Relaxed crystal structures

Ba2CrN3 (Cmce), relaxed in r2SCAN:
{"group": "Cmce", "cell": {"a": 5.799, "b": 11.552, "c": 12.879}, "sites": [["Ba", "8f", 0, 0.0598, 0.1421], ["Ba", "8f", 0, 0.1429, 0.5806], ["Cr", "8f", 0, 0.2413, 0.3321], ["N", "8e", 0.25, 0.2678, 0.25], ["N", "8f", 0, 0.0962, 0.3681], ["N", "8f", 0, 0.1675, 0.9406]]}

MgTa2N3 (Immm), relaxed in r2SCAN:
{"group": "Immm", "cell": {"a": 3.068, "b": 4.297, "c": 9.343}, "sites": [["Mg", "2a", 0, 0, 0], ["Ta", "4i", 0, 0, 0.3322], ["N", "2d", 0.5, 0, 0.5], ["N", "4j", 0.5, 0, 0.1604]]}
